Relaxed structures from a DFT study of these cases, among others:
- a top Hf atom (originally bonded to 6 F) carrying 4 CH3 (the surface has 4 F fewer) on HfF4(100)
- a top Hf atom (originally bonded to 6 F) carrying 3 CH3 (the surface has 3 F fewer) on HfF4(100)
- the reaction Hf(CH3)3* + F* + CH4(g) → Hf(CH3)4* + HF(g) at a top Hf atom (originally bonded to 6 F) on HfF4(100)
- the reaction Hf(CH3)4* → Hf vacancy + Hf(CH3)4(g) at a top Hf atom (originally bonded to 6 F) on HfF4(100)
- the reaction Hf* + 4 F* → Hf vacancy + HfF4(g) at a top Hf atom (originally bonded to 6 F) on HfF4(100)
- the reaction Hf* + 4 F* + 4 CH4(g) → Hf vacancy + Hf(CH3)4(g) + 4 HF(g) at a top Hf atom (originally bonded to 6 F) on HfF4(100)
- the etch reaction HfF4(s) + 4 CH4(g) → Hf(CH3)4(g) + 4 HF(g) of bulk HfF4 (C2/c)
- the reaction Hf(CH3)3* + F* + Al(CH3)3(g) → Hf(CH3)4* + AlF(CH3)2(g) at a top Hf atom (originally bonded to 6 F) on HfF4(100)

They can include metastable forms and reference structures, such as a clean host or a free molecule. Learned potentials proposed many of the starting structures, and made any amorphous part.

A slab (C4F124H12Hf32), relaxed in r2SCAN+rVV10 with the first 54 atoms held:
172
Lattice="12.5099 0 0 -3.1301 12.1119 0 0 0 32.5" pbc="T T F"
F 6.862 3.337 6
F -0.847 4.198 6.009
F -0.958 9.393 6
F 3.844 10.254 6.009
F 12.185 1.041 6.611
F 3.534 3.062 6.595
F 4.365 7.097 6.611
F 8.224 9.118 6.595
F 9.27 5.714 6.898
F 1.45 11.769 6.898
F 7.005 0.626 7.086
F -0.815 6.682 7.086
F 9.272 3.13 7.294
F 1.452 9.186 7.294
Hf 7.364 2.529 7.61
Hf 10.753 4.718 7.566
Hf -0.456 8.585 7.61
Hf 2.933 10.774 7.566
F 1.586 2.205 8.095
F 6.276 8.261 8.095
F 4.196 5.037 8.199
F 8.885 11.093 8.199
F 5.468 2.561 8.308
F 10.158 8.617 8.308
F 11.482 2.902 8.389
F 3.661 8.958 8.389
Hf -0.117 1.059 8.47
Hf 3.429 3.119 8.461
Hf 4.573 7.115 8.47
Hf 8.118 9.175 8.461
F 7.421 4.031 8.985
F -0.319 5.206 9.028
F -0.399 10.087 8.985
F 4.371 11.262 9.028
F 1.973 4.347 9.243
F 6.662 10.404 9.243
F 10.512 0.708 9.254
F 3.602 1.217 9.28
F 8.157 1.512 9.276
F 6.129 6.044 9.302
F 2.691 6.764 9.254
F 8.292 7.274 9.28
F 0.337 7.568 9.277
F -1.691 12.1 9.302
F 9.638 5.04 9.384
F 1.818 11.096 9.384
F 0.243 1.979 10.409
F 4.248 3.604 10.396
Hf 7.881 5.522 10.368
Hf 1.084 5.927 10.354
F 4.932 8.034 10.41
F 8.938 9.661 10.396
Hf 0.06 11.578 10.368
Hf 5.774 11.983 10.354
F 7.156 0.33 11.421
F 8.662 3.874 11.405
F 6.286 4.605 11.427
F 2.774 5.394 11.419
F -0.666 6.342 11.39
F -1.53 10.651 11.409
F 7.467 11.454 11.416
F 4.68 0.4 11.49
F 2.29 0.917 11.521
F 9.417 1.495 11.545
F 0.611 4.197 11.46
F 9.329 6.437 11.53
F 6.971 6.989 11.506
F 1.649 7.578 11.499
F 0.86 9.999 11.493
F 5.297 10.263 11.458
F 0.01 0.378 12.337
Hf 0.91 2.271 12.335
Hf 4.38 4.43 12.317
F 4.676 6.454 12.343
Hf 5.606 8.325 12.331
Hf 9.077 10.479 12.304
F 2.782 3.074 12.359
F 7.474 9.143 12.374
F 11.421 2.546 12.734
F 3.612 8.644 12.724
F 9.866 8.632 12.697
F 5.163 2.575 12.772
F 10.387 4.745 12.992
F -0.252 8.123 12.978
Hf 5.948 0.709 13.114
Hf 9.419 2.902 13.109
Hf 10.67 6.779 13.11
Hf 1.619 8.906 13.141
F 2.494 10.81 13.144
F 7.541 2.079 13.2
F 8.11 4.318 13.844
F 3.951 0.487 13.915
F 0.889 3.602 13.948
F 5.65 4.797 13.943
F -2.114 10.795 13.924
F 4.503 11.823 13.874
F 1.586 1.219 14.034
F 3.156 4.876 13.972
F -0.244 5.791 13.986
F 1.885 7.018 14
F 6.322 7.255 14.009
F 5.597 9.656 13.951
F 7.865 10.976 13.982
F 9.752 1.017 14.055
F 8.875 6.645 14.115
F 0.258 10.155 14.092
F 10.113 3.279 15.046
F -1.574 7.682 14.99
Hf 6.101 11.355 15.037
F 5.986 1.262 15.083
Hf 1.431 5.245 15.092
Hf 7.148 5.683 15.1
F 2.389 9.196 15.094
Hf -0.665 11.735 15.067
F 6.873 3.659 15.866
F 0.648 0.001 16.1
F 8.278 0.762 16.134
F 2.295 3.663 16.138
F 6.96 9.789 16.079
F 1.159 11.292 16.146
F -0.199 4.432 16.171
F 0.537 6.812 16.2
F 4.505 10.459 16.168
F 8.792 5.211 16.317
F 2.807 6.065 16.341
F 7.495 7.395 16.304
F -1.023 10.087 16.292
F 2.845 1.142 16.402
F 10.557 0.02 16.468
H 4.837 5.012 16.513
H 5.141 6.807 16.474
C 5.551 5.812 16.671
Hf -0.875 8.098 16.944
F 9.662 8.601 16.944
Hf 6.849 1.997 16.982
Hf 10.423 4.142 16.989
Hf 2.642 10.182 17.003
F 11.507 2.301 17.13
F 4.844 2.558 17.114
F 10.842 6.182 17.25
F 8.815 2.86 17.308
F 0.972 8.977 17.277
F 6.208 0.078 17.424
F 3.547 8.305 17.431
H 6.057 5.747 17.639
Hf 7.769 8.825 17.733
Hf 12.023 0.486 17.801
Hf 2.836 2.564 17.923
F 8.863 10.587 18.164
Hf 3.493 6.463 18.342
F 1.347 0.969 18.397
F 1.25 3.454 18.533
F 3.606 4.438 18.483
H 5.998 10.905 18.566
F 6.826 2.302 18.834
F -1.069 8.29 18.811
H 5.234 9.343 18.832
F 10.592 4.11 18.852
H 0.767 6.07 18.918
C 6.193 9.871 18.875
F 2.587 10.182 18.889
F 7.992 7.462 19.018
F 11.091 0.724 19.413
F 3.638 1.814 19.449
C 1.611 6.578 19.398
H 1.315 7.606 19.631
H 5.916 7.046 19.887
H 6.458 9.913 19.939
C 4.841 6.903 19.982
H 1.754 6.062 20.358
H 4.431 7.792 20.484
H 4.693 6.062 20.677

A slab (C4F124H12Hf32), relaxed in r2SCAN+rVV10 with the first 54 atoms held:
172
Lattice="12.5099 0 0 -3.1301 12.1119 0 0 0 32.5" pbc="T T F"
F 6.862 3.337 6
F -0.847 4.198 6.009
F -0.958 9.393 6
F 3.844 10.254 6.009
F 12.185 1.041 6.611
F 3.534 3.062 6.595
F 4.365 7.097 6.611
F 8.224 9.118 6.595
F 9.27 5.714 6.898
F 1.45 11.769 6.898
F 7.005 0.626 7.086
F -0.815 6.682 7.086
F 9.272 3.13 7.294
F 1.452 9.186 7.294
Hf 7.364 2.529 7.61
Hf 10.753 4.718 7.566
Hf -0.456 8.585 7.61
Hf 2.933 10.774 7.566
F 1.586 2.205 8.095
F 6.276 8.261 8.095
F 4.196 5.037 8.199
F 8.885 11.093 8.199
F 5.468 2.561 8.308
F 10.158 8.617 8.308
F 11.482 2.902 8.389
F 3.661 8.958 8.389
Hf -0.117 1.059 8.47
Hf 3.429 3.119 8.461
Hf 4.573 7.115 8.47
Hf 8.118 9.175 8.461
F 7.421 4.031 8.985
F -0.319 5.206 9.028
F -0.399 10.087 8.985
F 4.371 11.262 9.028
F 1.973 4.347 9.243
F 6.662 10.404 9.243
F 10.512 0.708 9.254
F 3.602 1.217 9.28
F 8.157 1.512 9.276
F 6.129 6.044 9.302
F 2.691 6.764 9.254
F 8.292 7.274 9.28
F 0.337 7.568 9.277
F -1.691 12.1 9.302
F 9.638 5.04 9.384
F 1.818 11.096 9.384
F 0.243 1.979 10.409
F 4.248 3.604 10.396
Hf 7.881 5.522 10.368
Hf 1.084 5.927 10.354
F 4.932 8.034 10.41
F 8.938 9.661 10.396
Hf 0.06 11.578 10.368
Hf 5.774 11.983 10.354
F 7.167 0.335 11.432
F 8.673 3.875 11.391
F 6.282 4.594 11.405
F 2.77 5.389 11.433
F -0.665 6.353 11.39
F -1.519 10.661 11.409
F 7.454 11.445 11.424
F 4.679 0.372 11.496
F 2.298 0.95 11.489
F 9.429 1.504 11.535
F 0.614 4.202 11.489
F 9.329 6.442 11.533
F 6.967 6.981 11.502
F 1.654 7.555 11.532
F 0.86 9.966 11.468
F 5.288 10.256 11.456
F 0 0.379 12.297
Hf 0.909 2.262 12.327
Hf 4.389 4.421 12.313
F 4.681 6.443 12.35
Hf 5.614 8.324 12.341
Hf 9.08 10.481 12.303
F 2.78 3.093 12.406
F 7.487 9.131 12.359
F 5.17 2.551 12.729
F 9.89 8.638 12.699
F 11.437 2.56 12.767
F 3.619 8.611 12.764
F 10.39 4.751 13.006
F -0.237 8.108 13.024
Hf 5.961 0.701 13.128
Hf 9.407 2.906 13.106
Hf 10.651 6.782 13.117
Hf 1.62 8.925 13.126
F 2.535 10.794 13.085
F 7.543 2.08 13.212
F 8.085 4.346 13.788
F 3.997 0.481 13.92
F 5.649 4.74 13.899
F -0.211 5.776 13.938
F 5.624 9.667 13.946
F -2.106 10.804 13.904
F 4.504 11.834 13.928
F 9.764 0.996 14.027
F 1.6 1.191 13.959
F 0.927 3.565 14.025
F 3.143 4.899 14.05
F 6.359 7.247 13.995
F 0.278 10.197 14.042
F 7.893 10.945 13.982
F 8.894 6.671 14.131
F 1.908 7.044 14.108
F 10.012 3.263 15.041
F -1.507 7.596 15.043
F 6.013 1.281 15.108
Hf 1.38 5.249 15.058
Hf 7.103 5.653 15.122
F 2.367 9.268 15.083
Hf 6.156 11.357 15.064
Hf -0.666 11.743 15.077
F 6.892 3.652 15.868
F 0.716 0.052 16.082
F -0.241 4.412 16.112
F 6.938 9.748 16.114
F 8.355 0.773 16.185
F 2.86 1.338 16.175
H 4.602 5.015 16.247
H 4.833 6.775 16.245
F -1.038 9.998 16.201
F 4.51 10.501 16.158
F 1.087 11.321 16.201
F 8.79 5.19 16.311
F 0.74 6.746 16.343
C 5.321 5.812 16.431
F 7.498 7.284 16.406
F 7.538 12.086 16.417
F 2.323 4.134 16.467
Hf 6.904 1.985 16.989
Hf 10.41 4.099 17.002
Hf -0.849 8.076 16.991
F 9.627 8.615 17.038
Hf 2.651 10.183 16.964
F 11.335 2.273 17.054
F 4.899 2.667 17.097
F 10.884 6.171 17.221
F 3.523 8.373 17.34
F 0.961 9.03 17.341
F 6.194 0.075 17.403
F 8.756 2.895 17.403
H 5.589 5.782 17.493
Hf 7.725 8.73 17.778
Hf 12.122 0.473 17.878
Hf 3.023 2.535 17.896
F 1.061 2.059 18.063
F 8.203 10.595 18.321
F 5.839 8.824 18.433
F -2.011 11.675 18.614
H 1.809 6.393 18.733
F 6.752 2.216 18.847
F -1.05 8.213 18.846
F 10.645 4.144 18.857
F 2.904 10.123 18.89
F 3.604 1.116 18.971
F 3.099 3.979 19.101
F 8.226 7.659 19.239
F 11.155 0.957 19.417
Hf 4.006 7.98 19.465
H 5.032 5.346 19.574
C 2.062 6.991 19.616
H 1.257 7.717 19.779
C 5.22 6.286 20.099
H 6.301 6.453 20.142
H 2.054 6.303 20.47
H 4.891 6.119 21.135
H 4.025 10.189 21.228
C 4.156 9.109 21.314
H 5.123 8.91 21.792
H 3.383 8.739 22.001

A slab (C4F124H12Hf32), relaxed in r2SCAN+rVV10 with the first 54 atoms held:
172
Lattice="12.5099 0 0 -3.1301 12.1119 0 0 0 32.5" pbc="T T F"
F 6.862 3.337 6
F -0.847 4.198 6.009
F -0.958 9.393 6
F 3.844 10.254 6.009
F 12.185 1.041 6.611
F 3.534 3.062 6.595
F 4.365 7.097 6.611
F 8.224 9.118 6.595
F 9.27 5.714 6.898
F 1.45 11.769 6.898
F 7.005 0.626 7.086
F -0.815 6.682 7.086
F 9.272 3.13 7.294
F 1.452 9.186 7.294
Hf 7.364 2.529 7.61
Hf 10.753 4.718 7.566
Hf -0.456 8.585 7.61
Hf 2.933 10.774 7.566
F 1.586 2.205 8.095
F 6.276 8.261 8.095
F 4.196 5.037 8.199
F 8.885 11.093 8.199
F 5.468 2.561 8.308
F 10.158 8.617 8.308
F 11.482 2.902 8.389
F 3.661 8.958 8.389
Hf -0.117 1.059 8.47
Hf 3.429 3.119 8.461
Hf 4.573 7.115 8.47
Hf 8.118 9.175 8.461
F 7.421 4.031 8.985
F -0.319 5.206 9.028
F -0.399 10.087 8.985
F 4.371 11.262 9.028
F 1.973 4.347 9.243
F 6.662 10.404 9.243
F 10.512 0.708 9.254
F 3.602 1.217 9.28
F 8.157 1.512 9.276
F 6.129 6.044 9.302
F 2.691 6.764 9.254
F 8.292 7.274 9.28
F 0.337 7.568 9.277
F -1.691 12.1 9.302
F 9.638 5.04 9.384
F 1.818 11.096 9.384
F 0.243 1.979 10.409
F 4.248 3.604 10.396
Hf 7.881 5.522 10.368
Hf 1.084 5.927 10.354
F 4.932 8.034 10.41
F 8.938 9.661 10.396
Hf 0.06 11.578 10.368
Hf 5.774 11.983 10.354
F -0.702 6.395 11.346
F 7.171 0.3 11.415
F 6.291 4.601 11.449
F 2.794 5.402 11.411
F 0.838 9.933 11.416
F 5.288 10.242 11.439
F -1.537 10.68 11.418
F 7.443 11.439 11.435
F 4.644 0.405 11.525
F 2.286 0.963 11.453
F 9.483 1.526 11.483
F 8.693 3.925 11.452
F 0.613 4.221 11.483
F 9.342 6.437 11.507
F 6.969 6.967 11.54
F 1.6 7.523 11.571
F -0.028 0.398 12.331
Hf 0.925 2.255 12.323
Hf 4.383 4.435 12.316
Hf 5.594 8.345 12.343
Hf 9.06 10.483 12.332
F 2.784 3.107 12.367
F 4.697 6.448 12.365
F 7.475 9.116 12.377
F 5.173 2.603 12.732
F 11.447 2.603 12.749
F 3.595 8.599 12.739
F 9.877 8.614 12.723
F 7.569 2.068 13.021
F 2.558 10.805 12.96
Hf 5.961 0.728 13.129
Hf 9.437 2.837 13.112
Hf 10.683 6.762 13.061
F -0.256 8.129 13.133
Hf 1.608 8.97 13.125
F 10.317 4.766 13.151
F -0.094 5.729 13.71
F 1.716 1.151 13.888
F 8.043 4.203 13.922
F 5.559 9.715 13.914
F 0.237 10.342 13.877
F -2.159 10.798 13.898
F 9.718 0.924 13.965
F 0.969 3.51 14.027
F 5.639 4.833 14.023
F 3.152 4.914 14.016
F 8.715 6.659 13.978
F 7.847 10.917 14.006
F 4.394 11.878 14.033
F 4.15 0.508 14.091
F 1.94 7.086 14.145
F 6.27 7.289 14.092
F 6.13 1.703 14.988
Hf 1.366 5.266 15.017
Hf 7.24 5.693 15.008
F -1.599 7.254 15.029
F 2.239 9.397 15.024
F 10.011 3.133 15.055
Hf 6.095 11.332 15.141
Hf -0.692 11.725 15.106
F 0.635 0.066 15.976
F -0.299 4.393 15.991
F -1.159 9.855 16.019
F 8.343 0.883 16.143
F 8.97 5.29 16.113
F 6.895 9.627 16.085
F 2.785 1.332 16.191
F 6.698 4.132 16.228
F 4.472 10.539 16.173
F 0.659 6.701 16.289
F 0.909 11.248 16.299
F 2.312 4.173 16.416
F 7.48 12.005 16.478
F 7.027 6.973 16.581
F 9.465 8.353 16.772
Hf 6.836 2.083 16.952
F 4.807 2.715 16.986
Hf 10.433 4.051 17.002
Hf -0.974 8.018 16.963
Hf 2.58 10.135 17.047
F 11.3 2.196 17.087
F 6.1 0.199 17.177
F 3.406 8.434 17.195
F 8.667 3.027 17.327
F 0.831 8.951 17.301
F -1.564 6.079 17.384
Hf 7.633 8.622 17.803
Hf 12.161 0.379 17.87
Hf 2.987 2.562 17.896
F 1.038 2.039 18.048
H 5.243 11.259 18.225
F 8.366 10.45 18.25
F -1.85 11.625 18.367
F 5.954 8.8 18.641
F 6.598 2.345 18.794
F -1.296 8.365 18.764
F 10.62 4.007 18.86
F 2.495 10.393 18.936
F 3.637 1.233 19.035
F 3.037 4.082 19
F 8.372 7.438 19.064
H 8.029 0.515 19.32
C 5.245 11.587 19.265
F 11.453 0.83 19.544
H 3.646 7.848 19.63
H 6.285 11.586 19.613
C 3.584 8.264 20.64
Hf 4.179 10.374 20.832
H 2.543 8.161 20.977
H 5.581 0.361 21.267
H 4.196 7.63 21.295
C 2.624 11.543 21.823
H 1.668 11.009 21.866
H 6.641 9.686 21.962
C 5.787 10.278 22.317
H 6.17 11.274 22.573
H 2.9 11.817 22.847
H 5.449 9.812 23.251

A slab (C4F124H12Hf32), relaxed in r2SCAN+rVV10 with the first 54 atoms held:
172
Lattice="12.5099 0 0 -3.1301 12.1119 0 0 0 32.5" pbc="T T F"
F 6.862 3.337 6
F -0.847 4.198 6.009
F -0.958 9.393 6
F 3.844 10.254 6.009
F 12.185 1.041 6.611
F 3.534 3.062 6.595
F 4.365 7.097 6.611
F 8.224 9.118 6.595
F 9.27 5.714 6.898
F 1.45 11.769 6.898
F 7.005 0.626 7.086
F -0.815 6.682 7.086
F 9.272 3.13 7.294
F 1.452 9.186 7.294
Hf 7.364 2.529 7.61
Hf 10.753 4.718 7.566
Hf -0.456 8.585 7.61
Hf 2.933 10.774 7.566
F 1.586 2.205 8.095
F 6.276 8.261 8.095
F 4.196 5.037 8.199
F 8.885 11.093 8.199
F 5.468 2.561 8.308
F 10.158 8.617 8.308
F 11.482 2.902 8.389
F 3.661 8.958 8.389
Hf -0.117 1.059 8.47
Hf 3.429 3.119 8.461
Hf 4.573 7.115 8.47
Hf 8.118 9.175 8.461
F 7.421 4.031 8.985
F -0.319 5.206 9.028
F -0.399 10.087 8.985
F 4.371 11.262 9.028
F 1.973 4.347 9.243
F 6.662 10.404 9.243
F 10.512 0.708 9.254
F 3.602 1.217 9.28
F 8.157 1.512 9.276
F 6.129 6.044 9.302
F 2.691 6.764 9.254
F 8.292 7.274 9.28
F 0.337 7.568 9.277
F -1.691 12.1 9.302
F 9.638 5.04 9.384
F 1.818 11.096 9.384
F 0.243 1.979 10.409
F 4.248 3.604 10.396
Hf 7.881 5.522 10.368
Hf 1.084 5.927 10.354
F 4.932 8.034 10.41
F 8.938 9.661 10.396
Hf 0.06 11.578 10.368
Hf 5.774 11.983 10.354
F 2.79 5.419 11.406
F -0.674 6.359 11.38
F 5.298 10.247 11.436
F -1.54 10.646 11.393
F 7.455 11.45 11.421
F 7.175 0.289 11.46
F 4.682 0.414 11.505
F 2.287 0.909 11.509
F 9.445 1.509 11.514
F 8.663 3.899 11.454
F 0.61 4.217 11.463
F 6.289 4.606 11.452
F 9.348 6.42 11.511
F 6.975 6.975 11.537
F 1.618 7.593 11.484
F 0.838 9.996 11.484
F -0.007 0.384 12.343
Hf 0.919 2.282 12.348
F 2.787 3.075 12.299
Hf 4.37 4.433 12.314
Hf 5.596 8.336 12.334
Hf 9.069 10.476 12.305
F 4.694 6.454 12.372
F 7.462 9.136 12.375
F 11.423 2.572 12.727
F 3.602 8.642 12.691
F 9.841 8.605 12.706
F 5.163 2.599 12.793
F -0.279 8.154 13.011
Hf 5.939 0.715 13.137
F 7.552 2.046 13.124
Hf 9.436 2.851 13.115
F 10.323 4.753 13.098
Hf 10.7 6.761 13.094
Hf 1.611 8.918 13.117
F 2.511 10.802 13.085
F 3.165 4.848 13.941
F -0.179 5.791 13.909
F 5.556 9.709 13.912
F -2.1 10.769 13.87
F 4.032 0.461 13.998
F 9.698 0.944 14.026
F 1.65 1.188 13.962
F 0.947 3.579 13.968
F 8.056 4.187 13.953
F 5.656 4.838 14.018
F 8.703 6.621 13.977
F 1.907 7.081 13.963
F 7.864 10.951 13.99
F 6.276 7.296 14.095
F 0.308 10.159 14.138
F 4.379 11.848 14.081
F 10.099 3.188 15.035
Hf 7.228 5.69 15.012
F -1.712 7.508 14.995
F 6.022 1.543 15.08
F 2.478 9.252 15.104
Hf 6.116 11.312 15.113
Hf -0.737 11.721 15.088
Hf 1.502 5.321 15.158
F 0.589 0.056 15.995
F 6.97 9.633 16.009
F 8.954 5.28 16.123
F 0.48 6.888 16.129
F 8.273 0.793 16.22
F 6.681 4.073 16.211
F -0.18 4.444 16.178
F 2.888 6.158 16.186
F -1.203 9.981 16.174
F 4.518 10.418 16.235
F 2.774 1.213 16.29
F 2.255 3.738 16.289
F 0.974 11.34 16.255
F 7.424 12.024 16.491
F 7.047 6.978 16.579
F 9.437 8.375 16.887
Hf 2.571 10.258 16.889
Hf 6.859 2.096 16.967
Hf 10.478 4.094 16.979
Hf -0.982 8.077 16.977
F 11.312 2.217 17.067
F 4.836 2.657 17.153
F 0.91 9.052 17.216
F 6.11 0.106 17.334
F 8.692 3.013 17.255
F 10.886 6.146 17.364
Hf 7.569 8.639 17.805
Hf 12.102 0.385 17.878
Hf 2.921 2.521 17.895
H 4.875 5.865 17.969
F 0.989 1.992 18.152
H 1.772 6.717 18.265
F 8.263 10.474 18.253
F 5.793 8.946 18.379
F -1.96 11.61 18.481
F 3.064 9.629 18.57
F 6.802 2.123 18.834
F 10.598 4.036 18.843
F -1.217 8.462 18.788
F 2.81 4.072 19.011
C 5.162 5.696 19.016
F 3.576 1.218 19.082
H 5.533 4.667 19.114
F 8.191 7.598 19.241
H 5.994 6.361 19.269
C 1.541 6.678 19.336
F 11.16 0.813 19.445
H 0.735 5.951 19.499
H 1.192 7.664 19.657
Hf 3.423 6.084 20.353
H 4.267 8.693 20.77
C 4.044 7.867 21.455
H 3.816 3.709 21.768
H 2.118 4.174 21.888
C 3.143 4.565 21.904
H 4.948 7.681 22.048
H 3.273 8.222 22.151
H 3.325 4.966 22.907

A slab (C4F124H12Hf32), relaxed in r2SCAN+rVV10 with the first 54 atoms held:
172
Lattice="12.5099 0 0 -3.1301 12.1119 0 0 0 32.5" pbc="T T F"
F 6.862 3.337 6
F -0.847 4.198 6.009
F -0.958 9.393 6
F 3.844 10.254 6.009
F 12.185 1.041 6.611
F 3.534 3.062 6.595
F 4.365 7.097 6.611
F 8.224 9.118 6.595
F 9.27 5.714 6.898
F 1.45 11.769 6.898
F 7.005 0.626 7.086
F -0.815 6.682 7.086
F 9.272 3.13 7.294
F 1.452 9.186 7.294
Hf 7.364 2.529 7.61
Hf 10.753 4.718 7.566
Hf -0.456 8.585 7.61
Hf 2.933 10.774 7.566
F 1.586 2.205 8.095
F 6.276 8.261 8.095
F 4.196 5.037 8.199
F 8.885 11.093 8.199
F 5.468 2.561 8.308
F 10.158 8.617 8.308
F 11.482 2.902 8.389
F 3.661 8.958 8.389
Hf -0.117 1.059 8.47
Hf 3.429 3.119 8.461
Hf 4.573 7.115 8.47
Hf 8.118 9.175 8.461
F 7.421 4.031 8.985
F -0.319 5.206 9.028
F -0.399 10.087 8.985
F 4.371 11.262 9.028
F 1.973 4.347 9.243
F 6.662 10.404 9.243
F 10.512 0.708 9.254
F 3.602 1.217 9.28
F 8.157 1.512 9.276
F 6.129 6.044 9.302
F 2.691 6.764 9.254
F 8.292 7.274 9.28
F 0.337 7.568 9.277
F -1.691 12.1 9.302
F 9.638 5.04 9.384
F 1.818 11.096 9.384
F 0.243 1.979 10.409
F 4.248 3.604 10.396
Hf 7.881 5.522 10.368
Hf 1.084 5.927 10.354
F 4.932 8.034 10.41
F 8.938 9.661 10.396
Hf 0.06 11.578 10.368
Hf 5.774 11.983 10.354
F 7.161 0.34 11.407
F 8.666 3.862 11.385
F 6.28 4.602 11.425
F 2.769 5.394 11.436
F -0.649 6.356 11.421
F -1.52 10.656 11.416
F 7.449 11.441 11.425
F 4.687 0.389 11.479
F 2.295 0.939 11.503
F 9.439 1.495 11.535
F 0.606 4.203 11.459
F 9.334 6.427 11.531
F 6.965 6.976 11.518
F 1.644 7.569 11.51
F 0.868 9.975 11.467
F 5.285 10.256 11.456
F 0.002 0.374 12.301
Hf 0.911 2.288 12.334
Hf 4.376 4.427 12.325
Hf 5.603 8.325 12.334
Hf 9.072 10.475 12.294
F 2.786 3.09 12.381
F 4.675 6.451 12.357
F 7.476 9.125 12.363
F 3.61 8.625 12.749
F 9.887 8.622 12.67
F 11.439 2.547 12.753
F 5.174 2.575 12.762
F 10.403 4.739 12.966
Hf 5.958 0.704 13.104
Hf 9.431 2.894 13.09
Hf 10.671 6.77 13.134
F -0.239 8.092 13.068
Hf 1.613 8.91 13.131
F 2.526 10.803 13.121
F 7.551 2.084 13.186
F 8.107 4.323 13.782
F 4.543 11.845 13.847
F 3.981 0.507 13.885
F 5.663 4.785 13.932
F 5.597 9.648 13.949
F -2.171 10.795 13.914
F 1.578 1.22 13.972
F 0.921 3.647 13.979
F 1.907 6.997 14.026
F 6.321 7.251 14.032
F 0.229 10.224 13.964
F 7.848 10.929 13.981
F 9.768 1.022 14.056
F 3.189 4.866 14.059
F -0.292 5.794 14.108
F 8.836 6.626 14.074
F 10.094 3.305 15.02
F -1.706 7.707 15.024
Hf 6.117 11.35 15.042
Hf -0.692 11.737 15.01
F 6.042 1.242 15.084
Hf 7.179 5.649 15.053
F 2.259 9.231 15.079
Hf 1.46 5.283 15.181
F 6.89 3.628 15.81
F 0.712 0.102 16.088
F 4.4 10.55 16.086
F 1.083 11.323 16.123
F 8.356 0.753 16.196
F 2.91 1.221 16.175
F 0.514 6.929 16.201
F 6.793 9.746 16.167
F -1.078 10.048 16.169
F 2.245 3.657 16.279
F -0.136 4.461 16.296
F 8.779 5.146 16.284
F 7.62 7.323 16.299
H 4.83 4.981 16.447
H 5.144 6.775 16.354
F 7.538 12.054 16.391
C 5.529 5.788 16.621
F 2.729 6.022 16.581
Hf 6.909 1.993 16.959
F 4.876 2.589 17.019
Hf 10.447 4.103 16.987
Hf -0.943 8.135 16.958
Hf 2.577 10.233 16.979
F 11.377 2.264 17.063
F 9.551 8.752 17.116
F 10.781 6.196 17.165
F 3.487 8.401 17.168
F 6.151 0.139 17.418
F 8.787 2.878 17.362
F 0.88 9.101 17.367
H 6.083 5.733 17.565
Hf 2.998 2.403 17.842
Hf 7.634 8.694 17.776
Hf 12.064 0.405 17.869
F 1.076 1.919 18.2
F 5.713 8.27 18.195
Hf 3.935 6.825 18.415
F 7.948 10.575 18.387
H 4.363 4.53 18.48
H 2.547 4.961 18.58
F -2.146 11.467 18.573
F 6.715 2.407 18.791
F 10.643 4.158 18.85
F -1.075 8.128 18.831
C 3.376 4.334 18.918
H 1.136 6.78 18.918
F 2.825 10.199 18.855
F 3.651 1.144 19.073
F 8.139 7.615 19.234
F 11.146 0.955 19.419
C 2.032 7.134 19.437
H 1.876 8.196 19.652
H 3.44 4.308 20.002
H 6.067 6.423 20.218
C 5.019 6.731 20.31
H 2.06 6.616 20.401
H 5.046 7.759 20.702
H 4.557 6.11 21.08
